Relaxed structures from a DFT study of gaseous RhCp(C2H4)(CO); name: carbonyl(cyclopentadienyl)(ethylene)rhodium

They can include metastable forms and fragments. An ion may have rearranged or come apart. Learned potentials proposed many of the starting structures.

The neutral form of RhCp(C2H4)(CO) (8 C, 9 H, 1 O and 1 Rh atoms, singlet), relaxed in ωB97X-D3(BJ):
19
pbc="F F F"
Rh -0.061 0.264 -0.391
C 0.941 -1.706 -0.875
C 1.946 -0.752 -0.455
C 1.696 -0.406 0.892
C 0.489 -1.075 1.284
C 0.071 -1.934 0.212
H 0.889 -2.184 -1.853
H 2.777 -0.399 -1.066
H 2.281 0.28 1.503
H 0.021 -1.015 2.267
H -0.791 -2.599 0.222
C -1.989 0.868 0.219
C -1.027 1.801 0.685
H -2.659 1.133 -0.605
H -2.398 0.12 0.906
H -0.699 1.767 1.729
H -0.949 2.789 0.223
C -0.215 1.22 -1.965
O -0.323 1.826 -2.933

The cation of RhCp(C2H4)(CO) (8 C, 9 H, 1 O and 1 Rh atoms, charge +1, doublet), relaxed in ωB97X-D3(BJ):
19
pbc="F F F"
Rh 0.126 0.418 -0.287
C 0.781 -1.633 -0.819
C 1.922 -0.78 -0.563
C 1.899 -0.409 0.814
C 0.688 -0.912 1.373
C 0.027 -1.716 0.375
H 0.543 -2.117 -1.766
H 2.71 -0.541 -1.277
H 2.63 0.221 1.323
H 0.362 -0.788 2.405
H -0.904 -2.266 0.509
C -2.077 0.869 0.038
C -1.319 1.614 0.916
H -2.458 1.304 -0.891
H -2.546 -0.067 0.353
H -1.197 1.303 1.957
H -1.051 2.652 0.682
C -0.026 1.219 -2.047
O -0.109 1.629 -3.095

The anion of RhCp(C2H4)(CO) (8 C, 9 H, 1 O and 1 Rh atoms, charge -1, doublet), relaxed in ωB97X-D3(BJ):
19
pbc="F F F"
Rh -0.116 0.346 -0.476
C 1.111 -1.859 -0.808
C 2.086 -0.925 -0.361
C 1.713 -0.486 0.941
C 0.513 -1.163 1.307
C 0.132 -1.999 0.216
H 1.094 -2.351 -1.782
H 2.947 -0.574 -0.933
H 2.258 0.232 1.557
H -0.028 -1.049 2.248
H -0.745 -2.648 0.181
C -2.021 0.954 0.156
C -1.039 1.892 0.599
H -2.702 1.227 -0.659
H -2.446 0.237 0.871
H -0.719 1.884 1.65
H -0.972 2.876 0.121
C -0.284 1.285 -2.083
O -0.782 2.12 -2.746
